Relaxed surfaces of CeHf3O8 (P-1)

Miller indices refer to the conventional cell with roughly a = 5.3 Å, b = 5.5 Å, c = 10.5 Å, alpha = 89.7°, beta = 89.1°, gamma = 81.4°. A slab's termination, or an adsorbate's site, needn't be the most stable one. Unless it was free, the lattice is the bulk crystal's, which may come from another functional.

A (-113) slab (10 Ce, 30 Hf and 80 O atoms), relaxed in r2SCAN:
120
Lattice="8.0317 0 0 3.8242 14.8507 0 0 0 28.9702" pbc="T T F"
O 4.826 5.235 7.528
O 4.629 8.706 8.096
O 2.885 2.213 8.432
Hf 3.952 6.862 8.445
O 2.219 5.755 8.614
O 5.882 1.938 8.792
Ce 5.876 4.199 8.957
O 3.804 13.968 9.101
O 7.271 14.043 9.195
Hf 2.179 3.888 9.252
O 2.902 10.93 9.336
Hf 4.076 1.051 9.494
O 8.348 3.051 9.526
Hf 7.623 1.077 9.819
O 5.276 6.36 9.754
Hf 4.339 9.689 9.752
O 5.951 11.072 9.897
O 3.132 8.004 10.075
Ce 10.165 12.718 10.15
Hf 5.601 13.218 10.083
O 4.025 3.755 10.2
O 7.668 7.821 10.417
O 5.91 0.131 10.516
O 1.442 0.477 10.572
O 6.684 4.698 10.926
Hf 7.418 9.904 11.064
O 8.533 11.621 11.056
O 1.783 4.641 11.18
Ce 9.553 7.099 11.207
O 5.564 8.833 11.41
O 3.963 12.588 11.401
O 3.875 1.451 11.486
Hf 6.111 6.707 11.579
O 7.372 1.823 11.754
O 6.549 13.354 11.88
Hf 8.115 3.771 11.952
O 9.006 9.098 12.117
Hf 3.646 3.721 12.274
O 4.497 5.569 12.353
Hf 5.617 0.775 12.573
O 7.875 6.128 12.589
O 9.737 13.501 12.578
Ce 2.007 0.52 12.688
O 1.818 2.772 12.879
O 3.462 10.238 12.876
O 6.966 10.705 12.853
Hf 7.97 12.544 13.093
O 5.155 2.777 13.183
O 2.526 7.299 13.183
Hf 3.353 12.353 13.398
O 5.762 7.286 13.673
Ce 5.317 9.567 13.741
O 4.376 14.185 13.651
O 7.825 14.757 13.798
O 7.777 3.967 13.943
Hf 9.905 9.214 13.929
O 9.511 11.322 13.97
O 3.073 4.486 14.2
Hf 3.946 6.336 14.282
O 6.561 0.918 14.378
O 4.859 11.606 14.592
Hf 7.473 6.189 14.688
O 8.346 8.038 14.77
O 1.909 1.203 15
Hf 1.515 3.31 15.041
O 3.642 8.558 15.027
Ce 6.102 2.958 15.229
O 7.419 12.618 15.172
O 5.657 5.239 15.297
O 10.867 13.19 15.319
Hf 8.066 0.172 15.572
O 8.893 5.226 15.788
O 6.265 9.748 15.787
Hf 7.274 14.831 15.878
O 4.454 1.82 16.117
O 7.957 2.287 16.094
O 9.601 9.753 16.092
Ce 9.413 12.005 16.282
O 3.545 6.397 16.381
Hf 5.803 11.75 16.397
O 5.506 13.875 16.392
O 6.922 6.956 16.617
Hf 7.773 8.804 16.697
O 2.413 3.426 16.853
Hf 3.304 8.754 17.018
O 8.694 14.021 17.09
O 4.047 10.702 17.216
Hf 5.309 5.817 17.391
O 7.545 11.074 17.484
O 5.855 3.692 17.56
O 11.281 14.787 17.57
Ce 1.867 5.426 17.763
O 9.636 7.884 17.791
O 2.886 0.903 17.914
Hf 4.002 2.621 17.906
O 4.735 7.826 18.044
O 9.978 12.048 18.398
O 5.51 12.394 18.454
O 3.752 4.704 18.553
O 7.395 8.77 18.77
Ce 5.079 14.657 18.821
O 8.287 4.521 18.895
Hf 9.642 14.158 18.888
O 5.468 1.452 19.074
Hf 7.08 2.836 19.218
O 6.143 6.165 19.216
Hf 3.797 11.447 19.151
O 3.071 9.473 19.445
Hf 7.344 11.474 19.476
O 0.485 1.595 19.634
Hf 9.241 8.637 19.718
O 7.973 13.332 19.775
O 11.44 13.408 19.869
Ce 5.543 8.326 20.013
O 5.537 10.587 20.179
O 9.201 6.769 20.356
Hf 7.467 5.663 20.525
O 8.534 10.311 20.538
O 6.79 3.819 20.874
O 6.594 7.29 21.442
